Relaxed point defects in RhSn4 (P3121)

Each is one defect in a periodic cell, named by the atoms that it adds and removes. Nearby atoms may have rearranged, and its site needn't be the most stable one. Unless it was free, the lattice is the bulk crystal's, which may come from another functional.

One interstitial H atom (HRh9Sn36), relaxed in r2SCAN with the lattice free:
46
Lattice="-0.0061 -0.0134 8.6765 10.2461 5.9485 8.6602 -10.2411 5.9187 8.6745" pbc="T T T"
Sn -0.299 0.484 5.813
Sn -2.177 3.73 5.797
Sn 4.661 3.752 5.78
Sn -5.929 4.385 6.653
H 1.009 3.136 7.481
Sn -2.515 1.538 7.821
Sn 3.091 5.464 8.649
Sn -3.718 5.458 8.67
Sn 1.309 1.985 8.936
Sn -7.67 4.515 9.548
Sn -0.86 4.52 9.515
Sn 5.978 4.56 9.515
Rh -1.102 1.846 10.138
Sn -3.527 2.992 10.709
Sn 3.372 3.024 10.734
Sn 0.836 5.945 11.526
Sn 3.959 5.98 11.544
Sn -9.704 5.891 11.599
Sn -5.982 5.95 11.576
Sn -2.863 5.931 11.556
Sn 7.671 5.949 11.556
Sn -0.112 2.925 12.433
Rh -4.502 4.086 13.013
Rh 2.327 4.096 12.978
Sn -7.69 7.349 13.622
Sn -0.879 7.365 13.574
Sn 6.018 7.372 13.588
Sn -3.732 6.426 14.445
Sn 3.189 6.495 14.44
Sn 1.26 9.671 14.45
Sn 0.846 4.668 15.094
Sn -2.533 10.328 15.295
Rh -8.128 5.908 15.927
Rh -1.317 5.949 15.895
Rh 5.528 5.954 15.893
Sn -5.927 7.475 16.471
Sn 0.877 7.547 16.511
Sn -2.174 8.156 17.334
Sn 4.668 8.15 17.339
Sn -0.337 11.328 17.341
Rh -4.494 7.784 18.789
Rh 2.331 7.794 18.791
Sn -0.109 8.914 19.384
Sn -3.525 8.879 21.091
Sn 3.312 8.909 21.089
Rh -1.091 10.019 21.684
